Relaxed crystal structures

TcO3 (Pm-3m), relaxed in r2SCAN:
{"group": "Pm-3m", "cell": {"a": 3.731}, "sites": [["Tc", "1b", 0.5, 0.5, 0.5], ["O", "3c", 0, 0.5, 0.5]]}

Ag3Tc4O16 (P-4), relaxed in r2SCAN:
{"group": "P-4", "cell": {"a": 5.284, "c": 11.467}, "sites": [["Tc", "1a", 0, 0, 0], ["Tc", "1d", 0.5, 0.5, 0.5], ["Tc", "2g", 0, 0.5, 0.2432], ["Ag", "1c", 0.5, 0.5, 0], ["Ag", "2g", 0, 0.5, 0.7341], ["O", "4h", 0.2321, 0.1382, 0.0847], ["O", "4h", 0.734, 0.6274, 0.5865], ["O", "4h", 0.8645, 0.7277, 0.3279], ["O", "4h", 0.3574, 0.2377, 0.8396]]}

TiTc3O12 (Im-3m), relaxed in r2SCAN:
{"group": "Im-3m", "cell": {"a": 7.495}, "sites": [["Ti", "2a", 0, 0, 0], ["Tc", "6b", 0, 0.5, 0.5], ["O", "12e", 0.2577, 0, 0], ["O", "12d", 0.25, 0, 0.5]]}

TiTc3O12 (R3m), relaxed in r2SCAN:
{"group": "R3m", "cell": {"a": 10.671, "c": 6.59}, "sites": [["Ti", "3a", 0, 0, 0], ["Tc", "9b", 0.1792, 0.8208, 0.2604], ["O", "9b", 0.0872, 0.9128, 0.132], ["O", "9b", 0.247, 0.753, 0.448], ["O", "18c", 0.0015, 0.2503, 0.4506]]}

TaTc3O12 (Im-3m), relaxed in r2SCAN:
{"group": "Im-3m", "cell": {"a": 7.549}, "sites": [["Ta", "2a", 0, 0, 0], ["Tc", "6b", 0, 0.5, 0.5], ["O", "12e", 0.2577, 0, 0], ["O", "12d", 0.25, 0, 0.5]]}

TiTc3O12 (R3), relaxed in r2SCAN:
{"group": "R3", "cell": {"a": 10.388, "c": 6.391}, "sites": [["Ti", "3a", 0, 0, 0], ["Tc", "9b", 0.1827, 0.8229, 0.2585], ["O", "9b", 0.1279, 0.9555, 0.1384], ["O", "9b", 0.2069, 0.7116, 0.4443], ["O", "9b", 0.0337, 0.2611, 0.5134], ["O", "9b", 0.7697, 0.0315, 0.3875]]}

GaTc3O12 (R3), no spin, relaxed in r2SCAN:
{"group": "R3", "cell": {"a": 10.361, "c": 6.308}, "sites": [["Ga", "3a", 0, 0, 0], ["Tc", "9b", 0.1849, 0.8267, 0.2774], ["O", "9b", 0.1323, 0.9562, 0.1723], ["O", "9b", 0.2014, 0.7114, 0.4745], ["O", "9b", 0.0387, 0.2599, 0.552], ["O", "9b", 0.7755, 0.0362, 0.4059]]}

TaTc2O9 (P-3m1), relaxed in r2SCAN:
{"group": "P-3m1", "cell": {"a": 4.925, "c": 7.162}, "sites": [["Ta", "1a", 0, 0, 0], ["Tc", "2d", "1/3", "2/3", 0.3504], ["O", "6i", 0.1702, 0.8298, 0.8143], ["O", "3f", 0.5, 0, 0.5]]}

WTc3O12 (Im-3m), relaxed in r2SCAN:
{"group": "Im-3m", "cell": {"a": 7.499}, "sites": [["W", "2a", 0, 0, 0], ["Tc", "6b", 0, 0.5, 0.5], ["O", "12e", 0.2519, 0, 0], ["O", "12d", 0.25, 0, 0.5]]}

Tc7SiO24 (Pm-3m), relaxed in r2SCAN:
{"group": "Pm-3m", "cell": {"a": 7.399}, "sites": [["Si", "1a", 0, 0, 0], ["Tc", "3d", 0.5, 0, 0], ["Tc", "3c", 0, 0.5, 0.5], ["Tc", "1b", 0.5, 0.5, 0.5], ["O", "6e", 0.2461, 0, 0], ["O", "12h", 0.2512, 0.5, 0], ["O", "6f", 0.2506, 0.5, 0.5]]}

Tc7SiO24 (R-3), relaxed in r2SCAN:
{"group": "R-3", "cell": {"a": 10.225, "c": 12.54}, "sites": [["Si", "3a", 0, 0, 0], ["Tc", "9d", 0.5, 0, 0.5], ["Tc", "9e", 0.5, 0, 0], ["Tc", "3b", 0, 0, 0.5], ["O", "18f", 0.1631, 0.1056, 0.0827], ["O", "18f", 0.028, 0.2714, 0.2239], ["O", "18f", 0.976, 0.7508, 0.2756], ["O", "18f", 0.8368, 0.8708, 0.4144]]}

TcO3 (Pnma), relaxed in r2SCAN:
{"group": "Pbnm", "cell": {"a": 3.768, "b": 14.331, "c": 3.72}, "sites": [["Tc", "4c", 0.0392, 0.0975, 0.25], ["O", "4c", 0.5035, 0.4419, 0.25], ["O", "4c", 0.5131, 0.0857, 0.25], ["O", "4c", -0.0006, 0.2127, 0.25]]}

TcO3 (P6/mmm), relaxed in r2SCAN:
{"group": "P6/mmm", "cell": {"a": 7.279, "c": 3.728}, "sites": [["Tc", "3f", 0.5, 0, 0], ["O", "3g", 0.5, 0, 0.5], ["O", "6l", 0.2137, 0.4274, 0]]}

TcO3 (Pm-3m), relaxed in HSE06:
{"group": "Pm-3m", "cell": {"a": 3.704}, "sites": [["Tc", "1b", 0.5, 0.5, 0.5], ["O", "3c", 0, 0.5, 0.5]]}

TcO3 (Pnma), relaxed in HSE06:
{"group": "Pbnm", "cell": {"a": 3.802, "b": 16.256, "c": 3.733}, "sites": [["Tc", "4c", 0.0535, 0.084, 0.25], ["O", "4c", 0.5168, 0.4493, 0.25], ["O", "4c", 0.5118, 0.0733, 0.25], ["O", "4c", -0.0079, 0.1834, 0.25]]}
